Relaxed crystal structures

LuInO3 (Pnma), relaxed in r2SCAN:
{"group": "Pnma", "cell": {"a": 5.719, "b": 8.158, "c": 5.402}, "sites": [["In", "4a", 0, 0, 0], ["Lu", "4c", -0.0636, 0.25, 0.4744], ["O", "4c", 0.0763, 0.25, 0.8481], ["O", "8d", 0.1908, 0.0799, 0.313]]}

RaHfO3 (Pm-3m), relaxed in PBEsol:
{"group": "Pm-3m", "cell": {"a": 4.196}, "sites": [["Ra", "1a", 0, 0, 0], ["Hf", "1b", 0.5, 0.5, 0.5], ["O", "3c", 0, 0.5, 0.5]]}
